Relaxed structures from a DFT study of the aqueous equilibrium [Sb(H2PO4)(OH)2(H2O)2] ⇌ [Sb(HPO4)(OH)2(H2O)]⁻ + H2O + H⁺; ligand, in any protonation state: phosphate

They can include metastable forms and fragments. Learned potentials proposed many of the starting structures.

A dissolved species (6 H, 7 O, 1 P and 1 Sb atoms, singlet), relaxed in B3LYP-D4 in a continuum of water:
15
pbc="F F F"
Sb -0.402 1.59 -0.125
O 0.145 -1.962 -0.159
P 1.34 -1.113 0.457
O 1.235 0.303 -0.193
O 1.021 -0.909 1.997
O 2.626 -1.811 0.26
O -0.523 1.211 1.903
O -0.119 1.011 -2.631
O -1.655 0.012 -0.35
H -0.928 1.211 -3.13
H 0.012 0.054 -2.74
H -0.671 -1.395 -0.278
H -0.225 1.971 2.432
H 0.407 -0.121 2.15
H -2.263 -0.052 0.407

A dissolved species (4 H, 6 O, 1 P and 1 Sb atoms, singlet), relaxed in B3LYP-D4 in a continuum of water:
12
pbc="F F F"
Sb -1.521 1.066 -0.754
O 1.158 -1.337 -0.698
P 0.029 -1.573 0.391
O -1.265 -0.894 -0.183
O 0.426 -0.73 1.674
O -0.105 -3.005 0.714
O 0.237 0.916 -1.75
O -0.661 1.587 1.006
H 1.032 -0.468 -1.18
H 0.16 0.232 1.587
H 0.731 1.754 -1.79
H -0.22 2.454 0.985

A dissolved species (6 H, 7 O, 1 P and 1 Sb atoms, singlet), relaxed in B3LYP-D4 in a continuum of water:
15
pbc="F F F"
Sb -0.345 1.585 -0.292
O 0.114 -1.869 0.437
P 1.442 -1.01 0.595
O 1.247 0.251 -0.31
O 1.473 -0.471 2.086
O 2.633 -1.828 0.294
O -0.052 1.616 1.747
O -0.387 0.578 -2.713
O -1.677 0.087 0.027
H -1.233 0.751 -3.158
H -0.313 -0.39 -2.684
H -0.696 -1.291 0.323
H -0.879 1.743 2.241
H 0.874 0.338 2.177
H -2.202 -0.092 -0.772

A dissolved species (4 H, 6 O, 1 P and 1 Sb atoms, singlet), relaxed in B3LYP-D4 in a continuum of water:
12
pbc="F F F"
Sb 1.013 0.713 -0.733
O 1.07 -1.46 -1.061
P 0.627 -1.844 0.388
O 0.531 -0.383 0.997
O 1.46 -2.81 1.139
O -0.858 -2.438 0.331
O -0.844 0.612 -1.46
O 0.225 2.436 0.743
H 0.16 3.303 0.305
H -1.228 1.496 -1.594
H -1.492 -1.879 -0.154
H -0.664 2.254 1.098

A dissolved species (6 H, 7 O, 1 P and 1 Sb atoms, singlet), relaxed in B3LYP-D4 in a continuum of water:
15
pbc="F F F"
Sb -0.793 -0.007 0.385
O 0.404 -1.302 -0.899
P 1.757 -1.128 -0.124
O 1.27 -0.146 0.998
O 2.058 -2.495 0.663
O 2.929 -0.718 -0.936
O -0.61 1.552 2.414
O -2.303 -0.441 -1.617
O -0.259 1.616 -0.655
H 0.127 2.178 2.315
H 2.707 -3.069 0.221
H -1.402 2.11 2.488
H -1.828 -0.315 -2.456
H -3.042 0.19 -1.65
H -1.016 1.976 -1.147

A dissolved species (6 H, 7 O, 1 P and 1 Sb atoms, singlet), relaxed in B3LYP-D4 in a continuum of water:
15
pbc="F F F"
Sb -0.744 -0.1 0.385
O 0.531 -1.186 -0.983
P 1.885 -0.957 -0.217
O 1.346 -0.083 0.965
O 2.296 -2.343 0.482
O 3.006 -0.42 -1.026
O -0.679 1.481 2.417
O -2.298 -0.704 -1.56
O -0.41 1.571 -0.663
H -1.56 1.861 2.574
H 2.967 -2.848 -0.008
H -0.105 2.247 2.244
H -3.128 -0.202 -1.508
H -1.902 -0.444 -2.409
H -1.207 2.127 -0.694

A dissolved species (6 H, 7 O, 1 P and 1 Sb atoms, singlet), relaxed in B3LYP-D4 in a continuum of water:
15
pbc="F F F"
Sb -0.757 -0.052 0.357
O 0.423 -1.241 -1.012
P 1.785 -1.151 -0.237
O 1.31 -0.271 0.971
O 2.062 -2.615 0.36
O 2.962 -0.669 -1.002
O -0.569 1.488 2.396
O -2.359 -0.441 -1.604
O -0.223 1.576 -0.677
H 0.063 2.21 2.241
H 2.932 -2.976 0.121
H -1.417 1.931 2.571
H -2.056 0.016 -2.407
H -3.229 -0.053 -1.41
H -0.926 2.248 -0.666

A dissolved species (8 H, 8 O, 1 P and 1 Sb atoms, singlet), relaxed in B3LYP-D4 in a continuum of water:
18
pbc="F F F"
Sb -0.379 -1.025 0.47
O -0.06 -0.726 -1.623
P 0.942 0.247 -2.301
O 0.654 1.685 -1.68
O 2.387 -0.187 -1.795
O 0.903 0.307 -3.779
O -0.156 0.984 0.743
O 1.665 -1.186 0.513
O -2.793 -0.084 -0.451
O -0.05 -0.977 3.023
H 2.045 -0.95 1.376
H 2.325 -0.558 -0.86
H -1.008 1.395 0.968
H -0.795 -1.408 3.474
H -0.058 -0.059 3.343
H -3.353 0.222 0.282
H 0.359 1.608 -0.722
H -2.629 0.713 -0.98

A dissolved species (6 H, 7 O, 1 P and 1 Sb atoms, singlet), relaxed in B3LYP-D4 in a continuum of water:
15
pbc="F F F"
Sb 1.036 -0.516 -0.965
O -0.273 0.586 0.23
P -1.821 0.628 0.366
O -2.385 1.394 -0.925
O -2.363 -0.828 0.133
O -2.29 1.234 1.632
O -0.433 -1.966 -1.108
O 1.771 -1.557 0.577
O 2.489 1.382 0.077
H 3.436 1.172 0.018
H -2.222 2.353 -0.922
H 2.602 -1.173 0.903
H -1.691 -1.404 -0.383
H -0.171 -2.79 -0.66
H 2.316 1.485 1.027

A dissolved species (8 H, 8 O, 1 P and 1 Sb atoms, singlet), relaxed in B3LYP-D4 in a continuum of water:
18
pbc="F F F"
Sb -0.498 0.223 1.076
O 0.439 1.361 -0.38
P 0.823 0.855 -1.834
O -0.464 0.575 -2.585
O 1.585 2.106 -2.501
O 1.824 -0.261 -1.742
O 1.693 0.73 2.157
O 0.392 -1.443 0.44
O -2.08 -1.694 1.893
O -2.049 0.024 -0.612
H 1.033 -1.232 -0.278
H 1.828 0.202 2.962
H -1.612 -2.545 1.897
H 0.998 2.845 -2.736
H -2.342 -1.548 2.817
H 2.427 0.486 1.567
H -1.556 0.183 -1.491
H -2.441 -0.865 -0.652

A dissolved species with 12 outer waters (32 H, 20 O, 1 P and 1 Sb atoms, singlet), relaxed in B3LYP-D4 in a continuum of water:
54
pbc="F F F"
Sb -0.9 -1.59 0.049
O 0.037 -1.16 -1.871
P 1.285 -0.281 -2.082
O 0.975 1.13 -1.412
O 2.448 -0.939 -1.226
O 1.714 -0.084 -3.494
O -0.592 0.387 0.495
O 1.03 -2.015 0.576
O -2.975 -0.456 -1.39
O -1.42 -1.62 2.505
H 1.275 -1.879 1.527
H 2.019 -1.425 -0.418
H -1.464 0.867 0.541
H -1.024 -2.436 2.914
H -0.918 -0.871 2.906
H -3.158 0.303 -0.795
H 0.374 0.998 -0.598
H -2.682 -0.051 -2.244
O -3.083 1.406 0.656
H -3.477 0.866 1.382
H -3.351 2.343 0.796
O 4.171 0.653 0.34
H 3.581 0.162 -0.272
H 3.671 1.449 0.575
O 4.469 -1.023 2.504
H 4.985 -0.557 3.179
H 4.39 -0.385 1.751
O -3.811 4.049 1.009
H -4.44 4.346 0.332
H -3.061 4.659 0.926
O -0.331 -0.574 -5.281
H 0.452 -0.396 -4.709
H -0.152 -0.102 -6.108
O 1.891 -1.63 3.16
H 1.426 -0.775 3.287
H 2.842 -1.408 2.995
O -2.259 0.756 -3.755
H -1.614 0.264 -4.314
H -1.762 1.55 -3.453
O 0.052 -3.644 3.533
H 0.832 -3.042 3.51
H -0.077 -3.861 4.468
O -3.956 -0.464 2.478
H -4.189 -0.186 3.376
H -3.112 -0.96 2.575
O 4.003 -1.274 -4.486
H 3.194 -0.859 -4.108
H 4.554 -1.473 -3.715
O -0.725 2.899 -2.827
H -0.081 2.354 -2.329
H -1.191 3.413 -2.15
O 0.196 0.54 3.069
H -0.003 0.664 2.106
H -0.054 1.361 3.517

A dissolved species with 12 outer waters (30 H, 19 O, 1 P and 1 Sb atoms, singlet), relaxed in B3LYP-D4 in a continuum of water:
51
pbc="F F F"
Sb -0.281 1.593 1.251
O -0.344 -1.895 1.823
P 1.095 -1.263 2.008
O 1.115 0.061 1.199
O 1.243 -0.865 3.531
O 2.15 -2.227 1.6
O -0.115 1.36 3.331
O -0.042 0.923 -1.112
O -1.797 0.255 1.343
H -0.711 1.29 -1.735
H -0.14 -0.064 -1.216
H -1.045 -1.186 1.668
H -0.999 1.295 3.755
H 0.719 -0.012 3.684
H -2.262 0.089 0.471
O -3.023 -0.413 -0.936
H -4.005 -0.456 -0.876
H -2.816 0.185 -1.687
O -2.006 1.214 -2.99
H -2.377 1.909 -3.553
H -1.517 0.589 -3.588
O -0.511 -1.675 -1.585
H 0.049 -2.397 -1.205
H -1.397 -1.723 -1.185
O 2.152 -0.046 -4.375
H 2.365 0.694 -4.964
H 2.402 0.268 -3.468
O 2.67 0.865 -1.855
H 1.745 0.957 -1.54
H 3.122 0.308 -1.179
O -0.541 -0.728 -4.199
H -0.532 -1.198 -3.335
H 0.396 -0.444 -4.319
O -2.829 0.657 3.873
H -3.51 1.346 3.893
H -2.678 0.474 2.917
O 3.94 1.86 1.632
H 3.635 2.484 0.956
H 3.349 2.025 2.407
O 4.041 -0.522 0.169
H 4.01 0.261 0.766
H 3.46 -1.178 0.603
O 1.282 -3.528 -0.691
H 1.641 -3.145 0.144
H 0.919 -4.39 -0.436
O 2.379 2.387 3.859
H 2.356 3.338 4.04
H 1.435 2.117 3.774
O -5.773 -0.59 -0.641
H -6.219 0.27 -0.701
H -6.199 -1.131 -1.325

A dissolved species (5 H, 7 O, 1 P and 1 Sb atoms, charge -1, singlet), relaxed in B3LYP-D4 in a continuum of water:
14
pbc="F F F"
Sb 1.6 0.632 -0.512
O 0.783 -1.698 -0.359
P -0.618 -2.078 0.103
O -0.998 -3.518 0.153
O -0.823 -1.442 1.563
O -1.655 -1.304 -0.847
O -0.192 0.781 -1.497
O 0.776 0.634 1.365
O 1.761 2.685 -0.456
H -0.289 -0.594 1.635
H 0.506 1.529 1.631
H -0.553 1.682 -1.443
H 0.944 3.133 -0.18
H -1.243 -0.442 -1.156

A dissolved species (5 H, 7 O, 1 P and 1 Sb atoms, charge -1, singlet), relaxed in B3LYP-D4 in a continuum of water:
14
pbc="F F F"
Sb -0.26 -1.291 0.319
O -1.098 -0.512 -1.437
P -1.128 1.019 -1.859
O 0.442 1.374 -2.076
O -1.654 1.832 -0.693
O -1.804 1.197 -3.184
O 0.788 -1.635 2.692
O -1.14 0.146 1.389
O 1.378 -0.108 0.004
H 0.978 0.959 -1.351
H 1.301 -0.851 2.949
H 1.435 -2.359 2.671
H -1.407 0.868 0.76
H 2.169 -0.639 -0.185

A dissolved species (3 H, 6 O, 1 P and 1 Sb atoms, charge -1, singlet), relaxed in B3LYP-D4 in a continuum of water:
11
pbc="F F F"
Sb -1.34 -1.761 -0.349
O -0.688 0.083 -0.959
P 0.478 0.885 -0.215
O 0.018 1.228 1.178
O 1.772 0.134 -0.358
O 0.625 2.221 -1.108
O 0.542 -2.46 -0.224
O -1.496 -1.153 1.56
H -0.108 2.85 -0.991
H 1.175 -1.706 -0.213
H -0.98 -0.321 1.679

A dissolved species (3 H, 6 O, 1 P and 1 Sb atoms, charge -1, singlet), relaxed in B3LYP-D4 in a continuum of water:
11
pbc="F F F"
Sb -0.042 0.649 1.029
O -0.921 -0.67 -0.295
P -1.777 0.405 -1.175
O -1.295 1.689 -0.328
O -3.253 0.16 -1.01
O -1.26 0.453 -2.587
O 1.187 -1.486 1.505
O 1.502 1.09 -0.179
H 1.557 -1.872 0.693
H 2.351 0.915 0.262
H 1.952 -1.332 2.085

A dissolved species with 12 outer waters (29 H, 19 O, 1 P and 1 Sb atoms, charge -1, singlet), relaxed in B3LYP-D4 in a continuum of water:
50
pbc="F F F"
Sb 2.314 -0.068 -2.139
O 0.974 -2.275 -1.662
P -0.273 -2.174 -0.817
O -1.056 -3.412 -0.5
O 0.133 -1.479 0.568
O -1.263 -1.137 -1.544
O 0.422 0.479 -2.702
O 1.965 0.184 -0.154
O 2.971 1.872 -2.358
H 0.874 -0.798 0.401
H 1.622 1.087 0.081
H 0.262 1.437 -2.508
H 2.243 2.523 -2.29
H -0.719 -0.433 -2.027
O 4.73 2.616 -0.461
H 4.108 2.341 -1.19
H 5.418 3.142 -0.897
O -0.876 2.17 2.608
H -1.277 1.277 2.452
H -1.623 2.788 2.581
O 0.939 2.593 0.606
H 1.689 3.136 0.952
H 0.286 2.482 1.342
O -3.495 -0.31 -0.153
H -2.731 -0.49 -0.748
H -3.996 0.409 -0.566
O -1.882 -0.332 2.11
H -1.13 -0.751 1.634
H -2.545 -0.201 1.393
O -0.177 -0.228 -5.287
H 0.059 0.059 -4.372
H 0.288 0.393 -5.866
O -3.041 -2.808 2.887
H -3.416 -2.979 1.991
H -2.636 -1.919 2.783
O -3.743 -3.119 0.197
H -3.88 -2.165 0.027
H -2.812 -3.268 -0.089
O 3.192 3.953 1.347
H 3.167 4.891 1.104
H 3.798 3.53 0.685
O 0.401 3.111 -1.962
H 0.478 3.034 -0.975
H -0.215 3.836 -2.141
O 1.427 -3.232 3.19
H 0.614 -3.65 2.808
H 1.695 -3.826 3.907
O -0.835 -4.354 2.102
H -1.591 -3.859 2.495
H -0.855 -4.075 1.157

A dissolved species with 12 outer waters (29 H, 19 O, 1 P and 1 Sb atoms, charge -1, singlet), relaxed in B3LYP-D4 in a continuum of water:
50
pbc="F F F"
Sb -0.229 -2.035 0.026
O -1.055 -0.755 -1.471
P -1.14 0.812 -1.447
O 0.383 1.315 -1.524
O -1.745 1.256 -0.125
O -1.827 1.328 -2.688
O 0.93 -2.806 2.096
O -1.314 -1.019 1.384
O 1.357 -0.744 -0.063
H 0.969 0.721 -0.992
H 0.749 -2.117 2.775
H 1.894 -2.702 1.903
H -1.576 -0.147 0.997
H 2.171 -1.138 0.339
O -4.339 1.903 0.304
H -4.324 2.665 0.902
H -3.387 1.658 0.179
O 2.406 -1.416 -2.724
H 1.576 -1.501 -3.245
H 2.093 -1.138 -1.842
O -0.43 2.996 1.473
H -0.947 2.391 0.88
H -1.003 3.144 2.24
O -3.279 -0.613 -4.097
H -2.802 0.074 -3.581
H -2.576 -1.233 -4.348
O 0.111 -0.544 3.632
H 0.682 0.125 3.185
H -0.571 -0.718 2.936
O 2.185 -1.432 5.267
H 1.352 -1.267 4.775
H 2.323 -2.39 5.208
O -0.108 -1.579 -4.001
H -0.515 -1.389 -3.129
H -0.141 -0.707 -4.457
O -4.295 2.593 -2.448
H -3.417 2.172 -2.585
H -4.462 2.434 -1.494
O 3.694 -0.09 3.311
H 3.24 -0.556 4.05
H 3.004 0.5 2.938
O 3.408 -1.922 1.344
H 4.234 -2.314 1.024
H 3.649 -1.277 2.064
O 1.557 1.178 2.002
H 1.427 0.567 1.244
H 0.895 1.899 1.864
O -0.374 1.037 -4.995
H -0.883 1.242 -4.172
H 0.45 1.54 -4.91
